Relaxed surfaces of Ba2Pb (C2/m)

Miller indices refer to the conventional cell with roughly a = 19.7 Å, b = 6.0 Å, c = 10.5 Å, beta = 122.2°. A slab's termination, or an adsorbate's site, needn't be the most stable one. Unless it was free, the lattice is the bulk crystal's, which may come from another functional.

A (100) slab (16 Ba and 8 Pb atoms), relaxed in r2SCAN with the first 10 atoms held:
24
Lattice="5.9664 0 0 0 10.5418 0 0 0 32.4456" pbc="T T F"
Ba 0 3.491 13.83
Pb 2.983 1.706 14.126
Pb 0 6.944 14.129
Ba 2.983 8.729 14.454
Ba 0 0.357 16.24
Ba 2.983 4.867 16.205
Ba 0 7.037 17.991
Pb 0 3.518 18.319
Pb 2.983 8.821 18.317
Ba 2.983 1.733 18.616
Ba 0 0.55 8.071
Ba 0 6.703 8.781
Pb 2.983 8.956 9.548
Pb 0 3.522 10.065
Ba 2.983 1.879 10.636
Ba 2.983 5.755 11.635
Ba 0 9.853 11.942
Ba 2.983 5.913 20.503
Ba 0 10.01 20.811
Ba 0 3.345 21.81
Pb 2.983 1.702 22.38
Pb 0 6.81 22.897
Ba 2.983 9.063 23.664
Ba 2.983 4.674 24.375

A (100) slab (16 Ba and 8 Pb atoms), relaxed in r2SCAN with the first 9 atoms held:
24
Lattice="5.9664 0 0 0 10.5418 0 0 0 30.6595" pbc="T T F"
Ba 0 3.491 13.83
Pb 2.983 1.706 14.126
Pb 0 6.944 14.129
Ba 2.983 8.729 14.454
Ba 0 0.357 16.24
Ba 2.983 4.867 16.205
Ba 0 7.037 17.991
Pb 0 3.518 18.319
Pb 2.983 8.821 18.317
Ba 2.983 4.445 7.682
Ba 0 0.386 7.849
Pb 0 3.52 9.744
Pb 2.983 8.85 9.811
Ba 0 6.995 9.862
Ba 2.983 1.741 10.603
Ba 2.983 5.686 12.004
Ba 0 10.06 12.118
Ba 2.983 1.733 18.629
Ba 2.983 5.448 20.505
Ba 0 10.313 20.582
Pb 0 6.997 21.946
Pb 2.983 1.652 22.074
Ba 0 3.456 22.587
Ba 2.983 8.761 22.935

A (001) slab (32 Ba and 16 Pb atoms), relaxed in r2SCAN with the first 24 atoms held:
48
Lattice="10.271 0 0 -3.4659 11.4184 0 0 0 33.6163" pbc="T T F"
Ba 4.531 1.375 12.763
Ba 2.798 7.085 12.763
Ba 6.289 5.027 12.871
Ba 4.556 10.736 12.871
Pb 2.991 4.025 14.431
Pb 1.258 9.735 14.431
Ba 1.314 0.399 14.786
Ba -0.419 6.108 14.786
Pb 8.175 2.481 15.141
Pb 6.442 8.191 15.141
Ba 4.876 1.48 16.701
Ba 3.143 7.189 16.701
Ba 6.635 5.131 16.808
Ba 4.902 10.841 16.808
Ba 1.456 3.559 17.579
Ba -0.277 9.269 17.579
Pb 1.146 0.348 18.913
Pb -0.587 6.057 18.913
Ba 8.021 2.435 19.24
Ba 6.289 8.144 19.24
Pb 4.626 4.522 19.566
Pb 2.893 10.231 19.566
Ba 4.316 1.31 20.9
Ba 2.583 7.019 20.9
Ba 4.203 1.295 8.039
Ba 5.67 11 8.771
Ba 7.379 5.376 8.884
Ba 2.765 4.55 10.048
Pb 6.807 1.99 10.087
Pb 4.898 7.726 10.103
Ba 1.331 9.264 10.138
Pb 1.882 0.552 10.444
Pb -0.239 6.168 11.011
Ba -2.272 8.781 11.931
Ba -0.371 2.87 11.972
Ba 1.042 3.412 21.655
Ba 7.691 5.391 21.719
Ba 5.731 11.233 21.665
Ba -0.888 9.209 22.03
Pb 5.946 8.109 23.324
Pb 7.899 2.416 23.708
Ba 4.561 4.267 23.894
Pb 0.967 6.502 23.95
Pb 2.665 1.017 23.979
Ba 2.528 9.937 24.111
Ba 6.679 10.985 25.341
Ba 0.543 3.429 25.492
Ba 8.178 6.46 25.484

A (20-1) slab (32 Ba and 16 Pb atoms), relaxed in r2SCAN with the first 30 atoms held:
48
Lattice="10.287 0 0 3.4605 11.4201 0 0 0 33.5861" pbc="T T F"
Ba 10.147 0.042 12.111
Ba 11.878 5.752 12.111
Ba 3.574 2.034 12.347
Ba 5.304 7.744 12.347
Ba 7.287 4.026 12.582
Ba 9.018 9.736 12.582
Pb 7.076 0.973 14.263
Pb 8.807 6.683 14.263
Ba 10.685 2.996 14.9
Pb 3.663 5.124 14.903
Ba 12.416 8.706 14.9
Pb 5.394 10.834 14.903
Ba 3.955 1.919 16.25
Ba 5.686 7.629 16.25
Ba 7.148 4.068 16.793
Ba 8.878 9.778 16.793
Ba 8.61 0.508 17.336
Ba 10.34 6.218 17.336
Pb 10.632 3.013 18.683
Ba 3.61 5.14 18.686
Pb 12.362 8.723 18.683
Ba 5.34 10.851 18.686
Pb 5.489 1.454 19.323
Pb 7.219 7.164 19.323
Ba 7.008 4.111 21.004
Ba 8.738 9.821 21.004
Ba 8.991 0.393 21.24
Ba 10.721 6.103 21.24
Ba 2.418 2.385 21.475
Ba 4.148 8.095 21.475
Ba 0.144 0.047 8.487
Ba 2.779 2.932 8.461
Ba 4.365 7.662 8.502
Ba 8.786 6.513 9.583
Ba 6.622 0.972 9.68
Pb 6.67 10.59 9.824
Pb 5.23 4.72 9.908
Pb 11.911 8.946 10.339
Pb 10.14 3.113 10.385
Pb 4.114 4.901 23.247
Pb 5.885 10.734 23.201
Pb 10.795 9.127 23.678
Pb 9.355 3.257 23.762
Ba 5.943 1.455 23.906
Ba 7.239 7.334 24.003
Ba 2.134 2.38 25.099
Ba 11.66 6.185 25.084
Ba 13.247 10.915 25.125
